Relaxed structures: P212121 Ag2GeO3(010) on P3221 SiO2(10-10)

1 cell of Ag2GeO3(010) on 2 of SiO2(10-10), with [100] along [1-210]; the film is strained by +4.8% and +2.6% in the plane and −6.3% along its normal. The learned potential PET-MAD placed the film on the substrate, for up to three pairs of terminations. DFT then relaxed up to 6 Å on each side of the interface, with the rest of the substrate held and the rest of the film rigid, and the same atoms of each slab alone.

The interface (28 Ag, 14 Ge, 102 O and 30 Si atoms), relaxed in r2SCAN+rVV10:
174
Lattice="4.874 0 0 0 10.7655 0 0 0 56" pbc="T T F"
O 0.984 3.945 6.609
O 0.984 9.328 6.609
O 2.753 0.761 6.847
O 2.753 6.143 6.847
Si 1.468 5.165 7.398
Si 1.468 10.547 7.398
Si 3.839 1.584 7.616
Si 3.839 6.967 7.616
O 0.406 1.032 7.704
O 0.406 6.415 7.704
O 3.558 2.802 8.56
O 3.558 8.185 8.56
O 1.97 4.863 8.962
O 1.97 10.246 8.962
Si 2.636 3.586 9.658
Si 2.636 8.969 9.658
O 1.626 2.47 10.233
O 1.626 7.852 10.233
O 3.572 4.16 10.844
O 3.572 9.543 10.844
O 4.532 1.18 11.367
O 4.532 6.563 11.367
Si 1.129 1.802 11.612
Si 1.129 7.185 11.612
Si 3.569 0 11.913
Si 3.569 5.383 11.913
O 2.092 0.604 12.139
O 2.092 5.987 12.139
O 1.107 2.984 12.707
O 1.107 8.367 12.707
O 4.112 4.779 13.305
O 4.112 10.161 13.305
Si 0.173 3.588 13.873
Si 0.173 8.971 13.873
O 4.112 2.398 14.442
O 4.112 7.781 14.442
O 1.107 4.193 15.04
O 1.107 9.575 15.04
O 2.092 1.19 15.608
O 2.092 6.573 15.608
Si 3.569 1.794 15.834
Si 3.569 7.177 15.834
Si 1.132 0 16.134
Si 1.132 5.383 16.134
O 4.529 0.604 16.36
O 4.529 5.987 16.36
O 3.544 2.984 16.928
O 3.544 8.367 16.928
O 1.675 4.779 17.526
O 1.675 10.161 17.526
Si 2.61 3.588 18.094
Si 2.61 8.971 18.094
O 1.675 2.398 18.663
O 1.675 7.781 18.663
O 3.544 4.193 19.261
O 3.544 9.575 19.261
O 4.529 1.19 19.829
O 4.529 6.573 19.829
Si 1.132 1.794 20.055
Si 1.132 7.177 20.055
Si 3.569 0 20.355
Si 3.569 5.383 20.355
O 2.092 0.604 20.581
O 2.092 5.987 20.581
O 1.107 2.984 21.149
O 1.107 8.367 21.149
O 4.111 4.779 21.748
O 4.139 10.18 21.746
Si 0.152 3.568 22.303
Si 0.174 8.971 22.322
O 4.095 2.346 22.807
O 4.065 7.862 22.943
O 1.044 4.133 23.52
O 1.119 9.532 23.505
O 2.019 6.573 23.801
O 2.087 1.142 23.953
Si 3.551 1.753 24.197
Si 3.453 7.173 24.266
Si 1.083 5.445 24.471
Si 1.144 10.752 24.553
O 4.458 5.98 24.721
O 4.535 0.6 24.78
O 3.458 2.947 25.269
O 3.235 8.194 25.494
O 1.804 5.011 25.855
O 1.716 10.235 25.985
Si 2.621 3.725 26.402
Si 2.165 8.74 26.594
O 0.875 7.89 26.856
O 1.495 2.741 27.037
O 3.748 4.245 27.452
Ag 0.082 10.603 27.633
O 2.939 9.138 28
Ge 0.198 3.243 28.139
Ag 0.686 6.296 28.208
O 4.379 1.746 28.614
O 0.807 4.294 29.365
Ag 2.74 5.266 29.705
Ge 3.257 8.634 29.663
Ag 2.802 1.457 29.918
O 3.973 7.096 29.919
O 4.389 9.958 29.998
O 1.912 8.753 30.828
Ag 0.226 2.607 31.296
Ge 0.702 9.967 31.313
O 1.453 0.783 31.393
O 3.89 4.362 31.534
Ag 0.615 6.356 31.465
O 4.747 9.713 32.812
Ag 3.216 0.984 32.865
Ge 3.056 4.588 33.013
Ag 3.565 7.898 33.008
O 2.221 6.126 33.08
O 1.8 3.33 33.234
O 4.238 4.53 34.365
O 4.657 1.734 34.517
Ge 0.619 3.272 34.587
Ag 1.127 10.727 34.593
Ag 0.781 6.878 34.729
O 2.316 8.918 34.792
Ag 3.026 1.495 36.114
O 1.492 3.538 36.055
Ag 2.683 5.346 36.253
O 4.025 7.114 36.331
Ge 3.187 8.652 36.262
O 4.442 9.911 36.481
O 2.006 8.715 37.615
O 1.582 0.745 37.759
Ag 0.242 2.512 37.837
Ge 0.749 9.971 37.833
O 3.929 4.317 38.035
Ag 0.589 6.366 37.977
O 4.747 9.713 39.303
Ag 3.216 0.984 39.356
Ge 3.056 4.588 39.504
Ag 3.565 7.898 39.499
O 2.221 6.126 39.571
O 1.8 3.33 39.725
O 4.238 4.53 40.856
O 4.657 1.734 41.008
Ge 0.619 3.272 41.077
Ag 1.127 10.727 41.083
Ag 0.781 6.878 41.22
O 2.316 8.918 41.283
O 1.492 3.538 42.546
Ag 3.026 1.495 42.605
Ag 2.683 5.346 42.743
O 4.025 7.114 42.821
Ge 3.187 8.652 42.753
O 4.442 9.911 42.972
O 2.006 8.715 44.106
O 1.582 0.745 44.25
Ag 0.242 2.512 44.328
Ge 0.749 9.971 44.324
O 3.929 4.317 44.526
Ag 0.589 6.366 44.468
O 4.694 9.698 45.757
Ag 3.154 1.018 45.914
Ge 3.125 4.61 46.017
Ag 3.506 7.937 45.974
O 2.292 6.149 46.074
O 1.885 3.348 46.229
O 4.366 4.588 47.342
O 4.722 1.791 47.434
Ge 0.712 3.286 47.594
Ag 0.602 6.816 47.701
Ag 0.914 10.707 47.693
O 1.844 8.771 47.88
Ag 2.824 1.501 49.008
O 1.656 3.481 49.039
Ge 3.187 8.781 48.958
Ag 2.634 5.404 49.19
O 3.782 7.225 49.365
O 3.821 10.291 49.377

The strained slab of P212121 Ag2GeO3(010) alone (28 Ag, 14 Ge and 42 O atoms), relaxed in r2SCAN+rVV10:
84
Lattice="4.874 0 0 0 10.7655 0 0 0 34.56" pbc="T T F"
O 0.029 1.843 6.604
O 4.842 4.896 6.616
Ag 1.187 0.023 6.774
O 2.173 8.873 6.922
Ge 0.621 3.393 7.029
Ag 0.976 6.894 6.964
O 1.999 3.374 8.057
Ag 3.221 1.418 8.276
Ag 2.9 5.324 8.263
Ge 3.099 8.671 8.376
O 3.964 7.175 8.536
O 4.32 9.978 8.61
O 1.923 8.741 9.734
O 1.514 0.78 9.876
Ge 0.684 10.002 9.938
Ag 0.307 2.568 9.982
Ag 0.653 6.392 10.043
O 3.988 4.318 10.194
O 4.751 9.716 11.43
Ag 3.221 0.987 11.484
Ge 3.061 4.591 11.631
Ag 3.569 7.901 11.627
O 2.226 6.129 11.699
O 1.804 3.334 11.853
O 4.243 4.534 12.983
O 4.661 1.737 13.136
Ge 0.623 3.275 13.205
Ag 1.131 10.731 13.211
Ag 0.786 6.881 13.347
O 2.321 8.921 13.411
Ag 3.031 1.498 14.733
O 1.497 3.541 14.674
Ag 2.688 5.349 14.871
O 4.029 7.118 14.949
Ge 3.192 8.656 14.881
O 4.447 9.914 15.099
O 2.011 8.719 16.234
O 1.586 0.748 16.378
Ag 0.247 2.515 16.456
Ge 0.753 9.975 16.452
Ag 0.593 6.369 16.596
O 3.934 4.32 16.654
O 4.751 9.716 17.921
Ag 3.221 0.987 17.974
Ge 3.061 4.591 18.122
Ag 3.569 7.901 18.117
O 2.226 6.129 18.189
O 1.804 3.334 18.343
O 4.243 4.534 19.474
O 4.661 1.737 19.627
Ge 0.623 3.275 19.696
Ag 1.131 10.731 19.702
Ag 0.786 6.881 19.838
O 2.321 8.921 19.901
Ag 3.031 1.498 21.224
O 1.497 3.541 21.164
Ag 2.688 5.349 21.362
O 4.029 7.118 21.44
Ge 3.192 8.656 21.371
O 4.447 9.914 21.59
O 2.011 8.719 22.724
O 1.586 0.748 22.868
Ag 0.247 2.515 22.946
Ge 0.753 9.975 22.942
O 3.934 4.32 23.144
Ag 0.593 6.369 23.086
O 4.698 9.701 24.376
Ag 3.159 1.022 24.532
Ge 3.129 4.613 24.636
Ag 3.511 7.941 24.593
O 2.296 6.152 24.692
O 1.89 3.351 24.847
O 4.371 4.591 25.96
O 4.726 1.794 26.053
Ge 0.717 3.289 26.213
Ag 0.606 6.82 26.319
Ag 0.918 10.71 26.311
O 1.849 8.774 26.499
Ag 2.829 1.504 27.627
Ge 3.192 8.784 27.577
O 1.661 3.484 27.658
Ag 2.639 5.407 27.808
O 3.787 7.229 27.984
O 3.825 10.294 27.995

The interface (28 Ag, 14 Ge, 102 O and 30 Si atoms), relaxed in r2SCAN+rVV10:
174
Lattice="4.874 0 0 0 10.7655 0 0 0 57.6" pbc="T T F"
O 4.473 4.505 7.02
O 4.473 9.888 7.02
Si 4.843 3.753 8.272
Si 4.843 9.136 8.272
O 4.135 2.419 8.814
O 4.135 7.802 8.814
O 1.075 4.196 9.367
O 1.075 9.578 9.367
O 2.128 1.178 9.958
O 2.128 6.56 9.958
Si 3.595 1.794 10.203
Si 3.595 7.177 10.203
Si 1.16 5.38 10.479
Si 1.16 10.763 10.479
O 4.555 0.599 10.71
O 4.555 5.982 10.71
O 3.562 2.972 11.306
O 3.562 8.355 11.306
O 1.696 4.76 11.863
O 1.696 10.143 11.863
Si 2.619 3.579 12.466
Si 2.619 8.961 12.466
O 1.676 2.396 13.03
O 1.676 7.778 13.03
O 3.544 4.193 13.631
O 3.544 9.575 13.631
O 4.529 1.19 14.199
O 4.529 6.573 14.199
Si 1.132 1.794 14.425
Si 1.132 7.177 14.425
Si 3.569 0 14.725
Si 3.569 5.383 14.725
O 2.092 0.604 14.951
O 2.092 5.987 14.951
O 1.107 2.984 15.519
O 1.107 8.367 15.519
O 4.112 4.779 16.117
O 4.112 10.161 16.117
Si 0.173 3.588 16.686
Si 0.173 8.971 16.686
O 4.112 2.398 17.254
O 4.112 7.781 17.254
O 1.107 4.193 17.852
O 1.107 9.575 17.852
O 2.092 1.19 18.42
O 2.092 6.573 18.42
Si 3.569 1.794 18.646
Si 3.569 7.177 18.646
Si 1.132 0 18.946
Si 1.132 5.383 18.946
O 4.529 0.604 19.172
O 4.529 5.987 19.172
O 3.544 2.984 19.74
O 3.544 8.367 19.74
O 1.675 4.779 20.338
O 1.675 10.161 20.338
Si 2.61 3.588 20.907
Si 2.61 8.971 20.907
O 1.675 2.398 21.475
O 1.675 7.781 21.475
O 3.544 4.193 22.073
O 3.544 9.575 22.073
O 4.529 1.19 22.641
O 4.529 6.573 22.641
Si 1.132 1.794 22.867
Si 1.132 7.177 22.867
Si 3.58 0.001 23.177
Si 3.568 5.385 23.154
O 2.095 0.599 23.394
O 2.094 5.988 23.383
O 1.136 2.999 23.93
O 1.037 8.302 24.042
O 4.109 4.756 24.529
O 4.184 10.221 24.567
Si 0.161 3.557 25.075
Si 0.133 8.98 25.209
O 4.115 2.332 25.604
O 3.882 7.983 25.789
O 1.087 4.121 26.266
O 1.112 9.528 26.401
O 1.741 6.645 26.697
O 2.224 1.127 26.965
Si 3.25 7.168 27.046
Si 3.672 1.828 27.067
Si 0.831 5.42 27.195
O 4.144 5.81 27.151
Si 1.257 10.714 27.494
O 4.65 0.625 27.611
O 3.684 3.071 28.104
O 3.193 7.956 28.425
O 1.068 4.949 28.746
O 1.766 10.222 28.967
Ge 4.762 3.752 29.366
Ag 4.745 7.628 29.712
Ag 3.991 0.818 29.87
O 0.732 2.368 29.939
O 3.818 4.459 30.637
Ag 2.506 6.126 30.616
Ge 1.949 9.549 30.605
O 1.422 7.967 31.091
Ag 2.407 2.67 31.262
O 3.615 9.584 31.257
O 1.132 0.047 31.517
Ge 4.527 10.565 32.474
Ag 0.001 3.067 32.599
Ag 4.515 6.58 32.555
O 3.64 1.276 32.723
O 1.228 4.829 32.658
O 0.295 10.089 34.004
Ag 1.825 1.36 34.057
Ge 1.985 4.964 34.205
Ag 1.477 8.274 34.2
O 2.82 6.502 34.272
O 3.242 3.707 34.426
O 0.803 4.907 35.557
O 0.385 2.11 35.709
Ag 3.915 0.338 35.785
Ge 4.423 3.648 35.779
Ag 4.26 7.254 35.921
O 2.725 9.294 35.984
O 3.549 3.914 37.247
Ag 2.015 1.871 37.306
Ag 2.358 5.722 37.444
O 1.016 7.49 37.522
Ge 1.854 9.028 37.454
O 0.599 10.287 37.673
O 3.035 9.091 38.807
O 3.46 1.121 38.951
Ag 4.799 2.888 39.029
Ge 4.293 10.347 39.025
O 1.112 4.693 39.227
Ag 4.453 6.742 39.169
Ag 1.825 1.36 40.548
O 0.295 10.089 40.494
Ge 1.985 4.964 40.695
Ag 1.477 8.274 40.691
O 2.82 6.502 40.763
O 3.242 3.707 40.917
O 0.803 4.907 42.047
O 0.385 2.11 42.2
Ag 3.915 0.338 42.275
Ge 4.423 3.648 42.269
Ag 4.26 7.254 42.411
O 2.725 9.294 42.475
O 3.549 3.914 43.738
Ag 2.015 1.871 43.797
Ag 2.358 5.722 43.935
Ge 1.854 9.028 43.945
O 1.016 7.49 44.013
O 0.599 10.287 44.163
O 3.035 9.091 45.298
O 3.46 1.121 45.442
Ag 4.799 2.888 45.52
Ge 4.293 10.347 45.516
O 1.112 4.693 45.718
Ag 4.453 6.742 45.66
O 0.348 10.074 46.949
Ag 1.888 1.394 47.105
Ge 1.917 4.986 47.209
Ag 1.535 8.313 47.166
O 2.75 6.525 47.265
O 3.156 3.724 47.42
O 0.675 4.964 48.534
O 0.32 2.167 48.626
Ge 4.329 3.662 48.786
Ag 4.128 0.317 48.885
Ag 4.44 7.192 48.893
O 3.197 9.147 49.072
Ag 2.217 1.877 50.2
O 3.386 3.857 50.231
Ge 1.854 9.157 50.15
Ag 2.408 5.78 50.381
O 1.259 7.601 50.557
O 1.221 10.667 50.569

The interface (28 Ag, 14 Ge, 102 O and 30 Si atoms), relaxed in r2SCAN+rVV10:
174
Lattice="4.874 0 0 0 10.7655 0 0 0 60.48" pbc="T T F"
O 4.473 4.505 7.356
O 4.473 9.888 7.356
Si 4.843 3.753 8.608
Si 4.843 9.136 8.608
O 4.135 2.419 9.15
O 4.135 7.802 9.15
O 1.075 4.196 9.704
O 1.075 9.578 9.704
O 2.128 1.178 10.294
O 2.128 6.56 10.294
Si 3.595 1.794 10.539
Si 3.595 7.177 10.539
Si 1.16 5.38 10.815
Si 1.16 10.763 10.815
O 4.555 0.599 11.046
O 4.555 5.982 11.046
O 3.562 2.972 11.642
O 3.562 8.355 11.642
O 1.696 4.76 12.199
O 1.696 10.143 12.199
Si 2.619 3.579 12.802
Si 2.619 8.961 12.802
O 1.676 2.396 13.366
O 1.676 7.778 13.366
O 3.544 4.193 13.967
O 3.544 9.575 13.967
O 4.529 1.19 14.535
O 4.529 6.573 14.535
Si 1.132 1.794 14.761
Si 1.132 7.177 14.761
Si 3.569 0 15.061
Si 3.569 5.383 15.061
O 2.092 0.604 15.287
O 2.092 5.987 15.287
O 1.107 2.984 15.855
O 1.107 8.367 15.855
O 4.112 4.779 16.453
O 4.112 10.161 16.453
Si 0.173 3.588 17.021
Si 0.173 8.971 17.021
O 4.112 2.398 17.59
O 4.112 7.781 17.59
O 1.107 4.193 18.188
O 1.107 9.575 18.188
O 2.092 1.19 18.756
O 2.092 6.573 18.756
Si 3.569 1.794 18.982
Si 3.569 7.177 18.982
Si 1.132 0 19.282
Si 1.132 5.383 19.282
O 4.529 0.604 19.508
O 4.529 5.987 19.508
O 3.544 2.984 20.076
O 3.544 8.367 20.076
O 1.675 4.779 20.674
O 1.675 10.161 20.674
Si 2.61 3.588 21.242
Si 2.61 8.971 21.242
O 1.675 2.398 21.811
O 1.675 7.781 21.811
O 3.544 4.193 22.409
O 3.544 9.575 22.409
O 4.529 1.19 22.977
O 4.529 6.573 22.977
Si 1.132 1.794 23.203
Si 1.132 7.177 23.203
Si 3.563 5.399 23.476
Si 3.581 10.733 23.533
O 2.082 5.979 23.712
O 2.112 0.617 23.752
O 1.075 2.993 24.257
O 1.141 8.374 24.331
O 4.19 4.899 24.846
O 4.043 9.983 24.91
Si 0.265 3.749 25.415
Si 0.269 8.96 25.579
O 4.103 2.75 26.138
O 1.408 4.387 26.326
O 4.724 7.649 26.432
O 0.973 9.908 26.707
O 1.855 1.53 26.884
Si 3.237 2.219 27.38
O 3.503 5.679 27.406
Si 0.872 0.475 27.612
Si 2.158 4.866 27.664
Si 4.609 6.774 27.827
O 4.235 1.025 27.927
O 2.725 3.453 28.343
O 1.084 5.908 28.323
O 1.508 0.196 29.099
O 4.241 7.662 29.087
Ag 3.094 9.406 29.243
Ag 1.295 7.73 30.497
Ge 0.744 0.435 30.732
O 4.529 1.8 30.664
O 0.013 9.676 31.034
O 2.149 0.634 31.766
Ge 3.343 1.956 32.005
O 2.513 3.469 31.957
Ag 3.829 5.118 32.02
O 0.212 6.794 32.253
Ag 3.316 9.007 32.356
O 4.208 1.611 33.47
Ag 0.891 3.539 33.56
Ge 1 7.104 33.758
O 1.758 8.686 33.844
Ag 0.443 10.522 33.775
O 2.261 5.87 33.988
O 4.698 7.058 35.105
Ag 2.935 2.489 35.333
O 4.279 4.261 35.257
Ge 3.443 5.799 35.327
O 1.746 0.68 35.532
Ag 3.281 9.405 35.469
O 2.57 6.065 36.795
Ag 1.036 4.022 36.854
Ge 0.875 0.414 37.002
Ag 1.379 7.873 36.992
O 0.037 9.642 37.07
O 4.494 1.673 37.221
O 2.055 0.477 38.355
O 2.48 3.272 38.499
Ge 3.313 1.733 38.573
Ag 3.82 5.039 38.577
Ag 3.473 8.893 38.717
O 0.133 6.844 38.775
O 4.189 1.474 40.042
Ag 0.846 3.511 40.096
Ge 1.006 7.115 40.243
Ag 0.497 10.425 40.239
O 1.841 8.653 40.311
O 2.262 5.858 40.465
O 4.698 7.058 41.595
O 4.279 4.261 41.748
Ag 2.935 2.489 41.823
Ge 3.443 5.799 41.817
O 1.746 0.68 42.023
Ag 3.281 9.405 41.959
Ag 1.036 4.022 43.345
O 2.57 6.065 43.286
Ge 0.875 0.414 43.493
Ag 1.379 7.873 43.483
O 0.037 9.642 43.561
O 4.494 1.673 43.711
O 2.055 0.477 44.846
O 2.48 3.272 44.99
Ge 3.313 1.733 45.064
Ag 3.82 5.039 45.068
Ag 3.473 8.893 45.208
O 0.133 6.844 45.266
O 4.189 1.474 46.533
Ag 0.846 3.511 46.586
Ge 1.006 7.115 46.734
Ag 0.497 10.425 46.73
O 1.841 8.653 46.801
O 2.262 5.858 46.955
O 4.708 7.012 48.074
O 4.142 4.197 48.19
Ag 2.872 2.314 48.297
Ge 3.432 5.802 48.308
Ag 3.277 9.44 48.518
O 1.625 0.574 48.648
Ag 0.874 3.762 49.577
O 2.68 6.133 49.838
Ag 1.395 7.819 50.02
Ge 0.748 0.237 50.118
O 0.028 9.424 50.094
O 4.275 1.426 50.264
O 2.277 3.281 51.15
Ag 3.878 4.918 51.314
O 1.82 0.478 51.52
Ge 3.081 1.711 51.577
Ag 0.627 2.987 52.486
O 3.785 2.04 53.111

The strained slab of P212121 Ag2GeO3(010) alone (28 Ag, 14 Ge and 42 O atoms), relaxed in r2SCAN+rVV10:
84
Lattice="4.874 0 0 0 10.7655 0 0 0 38.4" pbc="T T F"
O 1.357 0.142 7.126
Ag 3.068 9.91 7.734
Ge 0.653 0.443 8.665
O 4.269 1.678 8.723
Ag 1.436 7.989 8.908
O 4.733 9.642 9.084
O 1.851 0.711 9.977
Ge 3.195 1.901 10.127
O 2.474 3.48 10.15
Ag 3.84 5.09 10.227
O 0.257 6.779 10.395
Ag 3.319 9.13 10.629
O 4.076 1.564 11.59
Ag 0.845 3.467 11.716
Ge 1.004 7.103 11.927
Ag 0.443 10.582 11.934
O 1.726 8.706 12.029
O 2.279 5.888 12.154
O 4.705 7.051 13.274
O 4.286 4.254 13.426
Ag 2.943 2.482 13.502
Ge 3.451 5.792 13.496
Ag 3.288 9.398 13.638
O 1.753 0.672 13.701
Ag 1.043 4.015 15.023
O 2.577 6.058 14.964
Ge 0.882 0.407 15.171
Ag 1.386 7.866 15.162
O 0.044 9.635 15.239
O 4.501 1.665 15.39
O 2.063 0.47 16.524
Ge 3.32 1.726 16.742
O 2.487 3.265 16.668
Ag 3.827 5.032 16.746
O 0.14 6.837 16.944
Ag 3.48 8.886 16.886
O 4.196 1.467 18.212
Ag 0.853 3.504 18.265
Ge 1.013 7.108 18.412
Ag 0.504 10.418 18.408
O 1.848 8.646 18.48
O 2.269 5.851 18.634
O 4.705 7.051 19.765
O 4.286 4.254 19.917
Ag 2.943 2.482 19.992
Ge 3.451 5.792 19.986
Ag 3.288 9.398 20.128
O 1.753 0.672 20.192
Ag 1.043 4.015 21.514
O 2.577 6.058 21.455
Ge 0.882 0.407 21.662
Ag 1.386 7.866 21.652
O 0.044 9.635 21.73
O 4.501 1.665 21.881
O 2.063 0.47 23.015
Ge 3.32 1.726 23.233
O 2.487 3.265 23.159
Ag 3.827 5.032 23.237
O 0.14 6.837 23.435
Ag 3.48 8.886 23.377
O 4.196 1.467 24.702
Ag 0.853 3.504 24.756
Ge 1.013 7.108 24.903
Ag 0.504 10.418 24.899
O 1.848 8.646 24.971
O 2.269 5.851 25.125
O 4.715 7.005 26.243
O 4.149 4.189 26.359
Ag 2.879 2.307 26.466
Ge 3.439 5.795 26.477
Ag 3.284 9.432 26.687
O 1.632 0.567 26.817
Ag 0.881 3.754 27.746
O 2.687 6.126 28.007
Ag 1.402 7.812 28.189
Ge 0.755 0.23 28.288
O 0.035 9.417 28.263
O 4.282 1.419 28.433
O 2.284 3.273 29.319
Ag 3.885 4.911 29.483
O 1.827 0.471 29.689
Ge 3.088 1.704 29.746
Ag 0.634 2.979 30.655
O 3.793 2.033 31.28
